Relaxed surfaces of CeSiO4 (I41/amd)

Miller indices refer to the conventional cell with roughly a = 7.0 Å, c = 6.2 Å. A slab's termination, or an adsorbate's site, needn't be the most stable one. Unless it was free, the lattice is the bulk crystal's, which may come from another functional.

A (100) slab with H added as an adsorbate (Ce6HO24Si6, net moment 1.1 μB), relaxed in r2SCAN with the first 24 atoms held:
37
Lattice="6.2339 0 0 0 6.9956 0 0 0 25.0767" pbc="T T F"
O 0.389 1.749 6.633
O 5.845 5.247 6.633
O 4.359 0.516 7.681
Si 5.436 1.749 7.735
O 4.359 2.982 7.681
O 1.875 4.014 7.681
Si 0.798 5.247 7.735
O 1.875 6.48 7.681
Ce 2.217 1.749 7.821
Ce 4.017 5.247 7.821
O 0.17 1.749 9.079
O 6.064 5.247 9.079
O 2.813 1.749 10.029
O 3.421 5.247 10.029
O 4.91 0.494 11.288
Ce 0.731 1.749 11.288
Si 3.861 1.749 11.288
O 4.91 3.004 11.288
O 1.324 3.992 11.288
Si 2.372 5.247 11.288
Ce 5.503 5.247 11.288
O 1.324 6.502 11.288
O 2.813 1.749 12.548
O 3.421 5.247 12.548
O 0.305 0.726 13.847
O 0.135 4.304 13.85
Ce 2.535 0.005 14.079
Ce 4.174 3.597 14.24
O 4.529 5.983 14.741
Si 5.432 0.315 14.954
O 4.268 1.44 15.108
Si 0.788 4.443 15.304
O 2.307 3.999 15.367
O 1.09 6.03 15.912
O 5.912 3.704 16.268
O 0.061 6.986 16.379
H 5.922 3.794 17.221
